Relaxed surfaces of SnW13V3Sb (I4mm)

Miller indices refer to the conventional cell with roughly a = 3.2 Å, c = 60.0 Å. A slab's termination, or an adsorbate's site, needn't be the most stable one. Unless it was free, the lattice is the bulk crystal's, which may come from another functional.

A (001) slab (1 Sb, 1 Sn, 3 V and 13 W atoms), relaxed in r2SCAN with the first 12 atoms held:
18
Lattice="3.1527 0 0 0 3.1527 0 0 0 41.5208" pbc="T T F"
W 1.576 1.576 12.305
V 0 0 13.788
W 1.576 1.576 15.315
W 0 0 16.886
W 1.576 1.576 18.484
W 0 0 20.057
V 1.576 1.576 21.574
W 0 0 23.09
W 1.576 1.576 24.669
W 0 0 26.249
V 1.576 1.576 27.774
W 0 0 29.259
Sn 0 0 7.181
W 1.576 1.576 9.216
W 0 0 10.697
W 1.576 1.576 30.873
W 0 0 32.367
Sb 1.576 1.576 34.278

A (110) slab (5 Sb, 5 Sn, 15 V and 65 W atoms), relaxed in r2SCAN:
90
Lattice="4.4586 0 0 -2.2293 29.7721 0 0 0 23.6573" pbc="T T F"
Sn 0 0.865 6.345
Sb 2.229 25.786 6.31
W 0 24.633 7.311
W 2.229 2.108 7.356
W 0 3.537 7.425
W 0 9.543 7.429
W 2.229 11.122 7.441
W 2.229 23.197 7.421
W 2.229 5.05 7.473
V 0 6.52 7.494
W 2.229 8.003 7.46
W 0 12.675 7.455
V 2.229 14.17 7.502
W 0 15.666 7.467
W 2.229 17.22 7.454
W 0 18.764 7.474
V 2.229 20.255 7.513
W 0 21.713 7.483
Sn 2.229 0.055 9.303
Sb 0 26.701 9.257
W 0 1.856 9.495
W 2.229 24.951 9.502
W 2.229 3.378 9.614
W 0 4.979 9.636
V 2.229 6.465 9.64
W 0 7.982 9.618
W 2.229 9.536 9.601
W 0 11.111 9.6
W 2.229 12.666 9.614
V 0 14.169 9.622
W 2.229 15.674 9.619
W 0 17.235 9.62
W 2.229 18.8 9.627
W 0 23.42 9.602
V 0 20.322 9.655
W 2.229 21.802 9.651
Sn 0 0.021 11.829
W 2.229 1.781 11.829
W 0 3.299 11.829
W 2.229 4.942 11.829
V 0 6.418 11.829
W 2.229 7.957 11.829
W 0 9.52 11.829
W 2.229 11.106 11.829
W 0 12.666 11.829
V 2.229 14.174 11.829
W 0 15.676 11.829
W 2.229 17.254 11.829
W 0 18.832 11.829
V 2.229 20.37 11.829
W 0 21.865 11.829
W 2.229 23.504 11.829
W 0 25.066 11.829
Sb 2.229 26.752 11.829
W 2.229 3.378 14.043
W 0 4.979 14.022
V 2.229 6.465 14.018
W 0 7.982 14.039
W 2.229 12.666 14.043
V 0 14.169 14.036
W 2.229 15.674 14.038
W 0 17.235 14.037
W 2.229 18.8 14.03
V 0 20.322 14.002
W 2.229 21.802 14.006
W 2.229 9.536 14.056
W 0 11.111 14.057
W 0 23.42 14.055
W 0 1.856 14.162
W 2.229 24.951 14.155
Sn 2.229 0.055 14.354
Sb 0 26.701 14.4
V 2.229 20.255 16.144
W 0 3.537 16.232
W 2.229 5.05 16.184
V 0 6.52 16.164
W 2.229 8.003 16.197
W 0 9.543 16.228
W 2.229 11.122 16.216
W 0 12.675 16.202
V 2.229 14.17 16.155
W 0 15.666 16.19
W 2.229 17.22 16.203
W 0 18.764 16.183
W 0 21.713 16.174
W 2.229 23.197 16.236
W 2.229 2.108 16.301
W 0 24.633 16.346
Sn 0 0.865 17.312
Sb 2.229 25.786 17.347

A (112) slab (5 Sb, 5 Sn, 15 V and 65 W atoms), relaxed in r2SCAN with the first 34 atoms held:
90
Lattice="4.4586 0 0 0 29.8554 0 0 0 25.6321" pbc="T T F"
W 2.229 15.483 10.767
W 0 17.058 10.885
W 2.229 18.634 11.003
V 0 20.155 11.117
W 2.229 21.636 11.228
W 0 23.229 11.347
W 2.229 24.773 11.462
Sb 0 26.514 11.593
Sn 0 29.496 11.816
W 2.229 1.447 11.951
W 0 2.953 12.064
W 2.229 4.562 12.185
V 0 6.041 12.295
W 2.229 7.563 12.409
W 0 9.131 12.527
W 2.229 10.724 12.646
W 0 12.293 12.764
V 2.229 13.805 12.877
W 0 15.317 12.99
W 2.229 16.892 13.108
W 0 18.467 13.226
V 2.229 19.988 13.34
W 0 21.469 13.451
W 2.229 23.062 13.57
W 0 24.606 13.686
Sb 2.229 26.347 13.816
Sn 2.229 29.33 14.039
W 0 1.281 14.175
W 2.229 2.786 14.287
W 0 4.395 14.408
V 2.229 5.875 14.519
W 0 7.397 14.633
W 2.229 8.964 14.75
W 0 10.558 14.869
Sn 0 0.957 6.403
W 2.229 2.105 7.521
W 0 3.521 7.692
W 2.229 5.028 7.854
V 0 6.497 7.979
W 2.229 7.976 8.061
W 0 9.517 8.148
W 2.229 11.094 8.282
W 0 12.646 8.413
V 2.229 14.139 8.565
W 0 15.648 8.636
Sb 2.229 26.104 8.584
W 2.229 17.213 8.732
W 0 18.764 8.862
V 2.229 20.266 8.997
W 0 21.743 9.076
W 2.229 23.262 9.158
Sn 2.229 29.688 9.25
W 0 24.729 9.3
W 0 1.66 9.625
W 2.229 3.176 9.861
W 0 4.782 10
V 2.229 6.261 10.116
W 0 7.78 10.211
W 2.229 9.335 10.311
W 0 10.91 10.431
W 2.229 12.468 10.561
V 0 13.975 10.676
W 2.229 12.11 14.967
V 0 13.617 15.07
W 2.229 15.121 15.187
W 0 16.68 15.306
W 2.229 18.239 15.421
V 0 19.758 15.507
W 2.229 21.223 15.627
W 0 22.837 15.795
W 2.229 24.333 16.022
W 2.229 1.248 16.311
Sb 0 26.087 16.402
W 0 2.712 16.454
W 2.229 4.254 16.547
V 0 5.745 16.641
W 2.229 7.252 16.773
W 0 8.798 16.909
W 2.229 10.385 17.014
W 0 11.944 17.117
Sn 0 29.697 17.087
V 2.229 13.446 17.182
W 0 14.938 17.329
W 2.229 16.484 17.466
W 0 18.027 17.567
V 2.229 19.509 17.646
W 0 20.962 17.781
W 2.229 22.437 17.958
W 0 23.859 18.166
Sb 2.229 24.965 19.211

A (114) slab (5 Sb, 5 Sn, 15 V and 65 W atoms), relaxed in r2SCAN with the first 38 atoms held:
90
Lattice="4.4586 0 0 2.2293 30.1041 0 0 0 27.5254" pbc="T T F"
W 2.229 12.191 11.454
V 4.459 13.691 11.678
Sn 2.229 29.418 11.779
W 2.229 15.19 11.903
W 2.229 1.105 12.048
W 4.459 16.752 12.137
W 4.459 2.598 12.271
W 2.229 18.315 12.371
W 2.229 4.194 12.51
V 4.459 19.823 12.597
V 4.459 5.661 12.73
W 2.229 21.292 12.817
W 2.229 7.171 12.956
W 4.459 22.872 13.053
W 4.459 8.725 13.189
W 2.229 24.403 13.283
W 2.229 10.306 13.426
Sb 4.459 26.129 13.541
W 4.459 11.861 13.658
V 2.229 13.361 13.883
Sn 4.459 29.088 13.984
W 4.459 14.86 14.108
W 4.459 0.775 14.252
W 2.229 16.422 14.342
W 2.229 2.268 14.476
W 4.459 17.985 14.576
W 4.459 3.864 14.715
V 2.229 19.493 14.801
V 2.229 5.331 14.935
W 4.459 20.962 15.021
W 4.459 6.841 15.161
W 2.229 22.542 15.258
W 2.229 8.395 15.394
W 4.459 24.073 15.487
W 4.459 9.976 15.63
Sb 2.229 25.799 15.746
W 2.229 11.531 15.863
V 4.459 13.031 16.088
Sn 4.459 1.186 6.346
W 2.229 2.184 7.601
W 4.459 3.548 7.941
W 2.229 5.023 8.218
V 4.459 6.462 8.462
W 2.229 7.926 8.649
W 4.459 9.449 8.847
W 2.229 11.008 9.088
W 4.459 12.544 9.331
Sn 4.459 30.002 9.254
V 2.229 14.019 9.597
W 4.459 1.553 9.722
W 4.459 15.515 9.784
W 2.229 17.068 10.002
W 2.229 3.015 10.068
W 4.459 18.606 10.246
W 4.459 4.6 10.356
V 2.229 20.094 10.491
Sb 2.229 25.969 10.538
V 2.229 6.06 10.577
W 4.459 21.564 10.684
W 4.459 7.564 10.782
W 2.229 23.075 10.874
W 2.229 9.1 10.995
W 4.459 24.527 11.131
W 4.459 10.66 11.225
W 2.229 14.508 16.292
W 2.229 0.595 16.387
W 4.459 16.051 16.521
W 4.459 2.04 16.633
W 2.229 17.594 16.747
W 2.229 3.569 16.841
V 4.459 19.099 16.944
V 4.459 5.049 17.039
Sn 2.229 29.229 17.045
W 2.229 20.551 17.174
W 2.229 6.538 17.287
W 4.459 8.071 17.533
W 4.459 22.142 17.461
W 2.229 9.647 17.76
W 2.229 23.599 17.815
W 4.459 11.191 17.983
V 2.229 12.684 18.169
Sb 4.459 25.323 18.251
W 4.459 14.167 18.421
W 2.229 15.696 18.664
W 4.459 17.223 18.876
V 2.229 18.685 19.064
W 4.459 20.124 19.302
W 2.229 21.569 19.598
W 4.459 22.974 19.9
Sb 2.229 24.017 21.004

A (116) slab (5 Sb, 5 Sn, 15 V and 65 W atoms), relaxed in r2SCAN with the first 52 atoms held:
90
Lattice="4.4586 0 0 0 30.514 0 0 0 29.3102" pbc="T T F"
W 2.229 8.771 11.631
Sn 0 29.511 11.72
V 2.229 19.883 11.842
W 0 10.33 11.981
W 2.229 0.764 12.117
W 0 21.332 12.168
W 2.229 11.864 12.326
W 0 2.238 12.448
W 2.229 22.89 12.518
V 0 13.344 12.658
W 2.229 3.812 12.802
W 0 24.401 12.857
W 2.229 14.823 12.99
V 0 5.26 13.127
Sb 2.229 26.104 13.24
W 0 16.364 13.337
W 2.229 6.749 13.461
W 2.229 17.906 13.683
W 0 8.282 13.806
Sn 2.229 29.023 13.895
V 0 19.394 14.017
W 2.229 9.842 14.156
W 0 0.276 14.292
W 2.229 20.843 14.343
W 0 11.376 14.501
W 2.229 1.749 14.623
W 0 22.402 14.693
V 2.229 12.856 14.833
W 0 3.323 14.977
W 2.229 23.912 15.032
W 0 14.335 15.166
V 2.229 4.771 15.302
Sb 0 25.616 15.415
W 2.229 15.876 15.512
W 0 6.26 15.637
W 0 17.417 15.858
W 2.229 7.794 15.981
Sn 0 28.534 16.07
V 2.229 18.905 16.192
W 0 9.353 16.331
W 0 20.354 16.518
W 2.229 30.301 16.467
W 2.229 10.887 16.676
W 0 1.26 16.798
W 2.229 21.913 16.868
V 0 12.367 17.008
W 2.229 2.835 17.152
W 0 23.424 17.207
W 2.229 13.846 17.341
V 0 4.282 17.477
Sb 2.229 25.127 17.59
W 0 15.387 17.687
Sn 0 1.264 6.419
W 2.229 2.164 7.746
W 0 3.496 8.189
W 2.229 4.945 8.57
V 0 6.354 8.923
W 2.229 7.802 9.207
Sn 2.229 30.303 9.252
W 0 9.31 9.526
W 0 1.388 9.827
W 2.229 10.846 9.886
W 0 12.363 10.237
W 2.229 2.813 10.272
V 2.229 13.825 10.609
W 0 4.368 10.678
W 0 15.31 10.907
V 2.229 5.799 11.005
W 2.229 16.863 11.235
W 0 7.282 11.315
W 0 18.377 11.582
W 2.229 5.791 17.741
W 2.229 16.887 18.005
W 0 7.293 18.088
V 0 18.371 18.308
W 2.229 8.869 18.428
W 2.229 19.8 18.637
W 0 10.395 18.764
W 0 21.365 19.037
V 2.229 11.881 19.057
W 0 13.343 19.424
W 2.229 22.789 19.492
W 2.229 14.85 19.787
Sb 0 24.48 20.048
W 0 16.366 20.111
V 2.229 17.81 20.394
W 0 19.228 20.732
W 2.229 20.646 21.131
W 0 22.027 21.528
Sb 2.229 22.988 22.703

A (103) slab (4 Sb, 4 Sn, 12 V and 52 W atoms), relaxed in r2SCAN with the first 26 atoms held:
72
Lattice="3.1527 0 0 -1.5764 30.1453 0 0 0 27.0362" pbc="T T F"
V 1.576 13.26 11.307
W 0 24.205 11.449
V 0 5.324 11.643
W 1.576 16.317 11.793
W 0 8.384 12.129
V 1.576 19.384 12.28
W 1.576 0.526 12.477
W 0 11.515 12.626
W 1.576 22.428 12.763
W 1.576 3.611 12.967
W 0 14.51 13.102
Sb 1.576 25.682 13.28
W 1.576 6.584 13.439
W 0 17.63 13.597
Sn 1.576 28.636 13.749
W 1.576 9.715 13.936
W 0 20.603 14.07
W 0 1.77 14.27
V 1.576 12.766 14.421
W 0 23.71 14.563
V 0 4.829 14.756
W 1.576 15.823 14.906
W 0 7.889 15.242
V 1.576 18.889 15.394
W 1.576 0.032 15.59
W 0 11.02 15.74
Sn 0 0.302 6.782
W 0 18.734 7.63
W 0 21.396 7.812
W 1.576 10.654 7.881
W 0 23.912 8.062
W 0 2.773 8.202
V 1.576 13.738 8.425
W 1.576 16.899 8.668
V 0 5.842 8.783
W 0 8.967 8.996
W 1.576 1.101 9.219
V 1.576 19.843 9.284
W 0 12.018 9.513
Sb 1.576 25.855 9.627
W 1.576 22.774 9.687
W 1.576 4.136 9.855
W 0 15.033 9.939
W 1.576 7.118 10.311
W 0 18.093 10.515
Sn 1.576 29.118 10.459
W 1.576 10.208 10.849
W 0 21.05 11.031
W 0 2.247 11.198
W 1.576 21.922 15.853
W 1.576 3.168 16.005
W 0 14.019 16.182
W 1.576 6.133 16.521
Sb 1.576 25.169 16.629
W 0 17.064 16.75
W 1.576 9.218 17.137
W 0 20.043 17.16
W 0 1.429 17.338
V 1.576 12.272 17.414
Sn 1.576 28.486 17.451
V 0 4.384 17.751
W 0 23.041 17.837
W 1.576 15.204 18.04
V 1.576 18.336 18.268
W 0 7.338 18.368
W 0 10.758 18.727
W 1.576 21.33 18.872
W 1.576 0.299 19.006
W 0 13.383 19.108
W 1.576 2.804 19.197
W 1.576 5.497 19.399
Sb 1.576 23.784 20.141

A (105) slab (4 Sb, 4 Sn, 12 V and 52 W atoms), relaxed in r2SCAN with the first 28 atoms held:
72
Lattice="3.1527 0 0 -1.5764 30.7977 0 0 0 26.5856" pbc="T T F"
W 0 28.892 11.085
V 1.576 10.882 11.208
Sb 1.576 23.847 11.379
W 0 5.947 11.533
W 0 18.714 11.651
W 1.576 1.114 11.884
W 1.576 13.874 12
Sn 1.576 26.738 12.145
W 0 9.012 12.344
W 0 21.755 12.456
W 1.576 4.024 12.654
V 1.576 16.876 12.795
W 1.576 29.949 12.995
W 0 11.943 13.12
W 1.576 7.088 13.465
W 1.576 19.855 13.584
V 0 2.145 13.787
W 0 14.998 13.929
W 0 28.086 14.132
V 1.576 10.075 14.256
Sb 1.576 23.04 14.427
W 0 5.14 14.58
W 0 17.908 14.699
W 1.576 0.307 14.932
W 1.576 13.067 15.048
Sn 1.576 25.931 15.193
W 0 8.205 15.392
W 0 20.949 15.504
W 1.576 8.606 7.543
Sb 1.576 24.052 7.511
W 1.576 21.238 7.647
V 0 3.766 7.935
W 0 16.59 8.047
W 0 30.272 8.002
V 1.576 11.647 8.394
W 0 6.808 8.486
W 0 19.383 8.616
Sn 1.576 27.907 8.709
W 1.576 1.919 8.825
W 1.576 14.746 8.954
W 0 9.813 9.294
W 0 22.425 9.303
W 1.576 4.832 9.601
V 1.576 17.642 9.801
W 0 12.769 10.037
W 1.576 30.774 9.986
W 1.576 7.88 10.444
W 1.576 20.61 10.564
V 0 2.947 10.791
W 0 15.78 10.909
W 1.576 3.252 15.677
V 1.576 16.056 15.795
W 1.576 29.188 16
W 0 11.15 16.134
W 1.576 6.278 16.586
W 1.576 19.014 16.613
V 0 1.378 16.78
W 0 14.143 17.01
V 1.576 9.289 17.185
W 0 27.355 17.266
W 0 4.299 17.629
W 0 17.039 17.748
Sb 1.576 21.808 17.848
W 0 30.416 17.955
W 1.576 12.161 18.082
W 0 7.645 18.345
W 1.576 2.412 18.508
W 0 19.494 18.578
V 1.576 15.237 18.663
W 1.576 28.504 18.882
W 0 10.212 18.974
Sn 1.576 25.587 19.075

A (101) slab (4 Sb, 4 Sn, 12 V and 52 W atoms), relaxed in r2SCAN with the first 27 atoms held:
72
Lattice="3.1527 0 0 -1.5764 29.8138 0 0 0 27.1662" pbc="T T F"
W 1.576 4.652 11.355
W 1.576 7.657 11.514
W 1.576 10.823 11.682
V 1.576 13.908 11.845
W 1.576 16.999 12.009
V 1.576 20.1 12.173
W 1.576 23.178 12.336
Sb 1.576 26.467 12.51
Sn 1.576 29.454 12.668
W 0 2.957 12.844
V 0 6.05 13.008
W 0 9.144 13.172
W 0 12.31 13.339
W 0 15.338 13.5
W 0 18.493 13.667
W 0 21.499 13.826
W 0 24.641 13.992
W 1.576 1.366 14.338
W 1.576 4.485 14.504
W 1.576 7.491 14.663
W 1.576 10.656 14.83
V 1.576 13.741 14.994
W 1.576 16.832 15.157
V 1.576 19.933 15.321
W 1.576 23.011 15.484
Sb 1.576 26.301 15.659
Sn 1.576 29.288 15.817
W 0 24.12 7.449
W 0 21.603 7.516
W 0 18.943 7.618
W 1.576 2.465 7.842
W 1.576 4.966 8.183
W 1.576 7.57 8.506
W 1.576 10.973 8.697
W 1.576 17.237 8.842
Sb 1.576 26.218 8.762
Sn 0 0.23 8.93
V 1.576 14.084 8.921
V 1.576 20.229 9.152
W 1.576 23.191 9.218
W 0 3.219 9.725
V 0 6.22 9.93
W 0 9.307 9.964
W 0 12.465 10.179
W 0 15.521 10.304
W 0 18.625 10.554
W 0 21.624 10.75
W 0 24.798 10.767
W 1.576 1.506 11.123
W 0 2.794 15.947
V 0 5.887 16.131
W 0 8.99 16.29
W 0 12.127 16.44
W 0 15.182 16.611
W 0 18.281 16.86
W 0 21.302 16.971
W 0 24.402 17.268
W 1.576 1.205 17.579
W 1.576 4.324 17.652
W 1.576 7.358 17.794
W 1.576 10.496 18.029
V 1.576 13.572 17.991
V 1.576 19.708 18.24
W 1.576 16.562 18.322
W 1.576 22.833 18.505
W 0 2.595 18.962
V 0 5.739 19.059
W 0 8.822 19.291
W 0 12.297 19.481
Sb 1.576 25.444 19.462
W 0 14.863 19.603
Sn 1.576 29.633 19.734

A (107) slab (4 Sb, 4 Sn, 12 V and 52 W atoms), relaxed in r2SCAN with the first 26 atoms held:
72
Lattice="3.1527 0 0 -1.5764 31.7512 0 0 0 26.328" pbc="T T F"
W 1.576 29.362 11.244
W 1.576 2.494 11.372
W 0 7.489 11.542
W 1.576 12.361 11.667
W 0 17.213 11.784
Sb 1.576 22.348 12.006
W 0 27.399 12.197
V 0 0.515 12.32
W 1.576 5.467 12.474
W 0 10.333 12.596
V 1.576 15.273 12.746
W 0 20.163 12.877
Sn 1.576 25.153 13.046
W 0 30.328 13.282
W 0 3.42 13.397
V 1.576 8.363 13.548
W 0 13.295 13.694
W 1.576 18.163 13.817
W 1.576 28.267 14.2
W 1.576 1.399 14.328
W 0 6.393 14.498
W 1.576 11.266 14.623
W 0 16.118 14.74
Sb 1.576 21.252 14.962
W 0 26.303 15.153
V 1.576 31.171 15.276
W 1.576 0.81 7.632
W 0 5.509 7.653
V 1.576 10.418 7.896
W 0 15.44 8.017
W 1.576 20.177 8.061
W 1.576 30.584 8.329
W 1.576 3.613 8.418
Sb 1.576 23.101 8.365
W 0 8.583 8.632
W 1.576 13.503 8.734
W 0 18.231 8.821
W 0 28.661 9.198
V 0 1.645 9.419
W 1.576 6.553 9.493
W 0 11.424 9.63
V 1.576 16.334 9.833
W 0 21.175 9.828
Sn 1.576 26.293 9.807
W 0 31.424 10.349
W 0 4.516 10.462
V 1.576 9.441 10.634
W 0 14.364 10.766
W 1.576 19.215 10.885
W 1.576 4.38 15.401
W 0 9.247 15.52
V 1.576 14.174 15.659
W 0 19.085 15.899
Sn 1.576 24.088 16.138
W 0 29.272 16.243
W 0 2.342 16.374
V 1.576 7.26 16.472
W 0 12.174 16.665
W 1.576 17.039 16.744
W 1.576 27.232 17.151
W 1.576 0.339 17.273
W 0 5.287 17.439
W 1.576 10.089 17.556
W 0 14.985 17.705
V 1.576 30.242 18.003
W 0 25.502 18.134
W 1.576 3.392 18.212
W 0 8.158 18.269
Sb 1.576 19.756 18.251
V 1.576 13.075 18.421
W 0 17.36 18.743
Sn 1.576 23.204 19.057
